Relaxed crystal structures

ScOCl (P4/nmm), relaxed in r2SCAN:
{"group": "P4/nmm", "origin": 1, "cell": {"a": 3.548, "c": 7.953}, "sites": [["Sc", "2c", 0, 0.5, 0.1325], ["O", "2a", 0, 0, 0], ["Cl", "2c", 0, 0.5, 0.6806]]}

ScOCl (Cmcm), relaxed in r2SCAN:
{"group": "Cmcm", "cell": {"a": 3.466, "b": 17.85, "c": 3.953}, "sites": [["Sc", "4c", 0, 0.6973, 0.25], ["O", "4c", 0, 0.2673, 0.25], ["Cl", "4c", 0, 0.0958, 0.25]]}
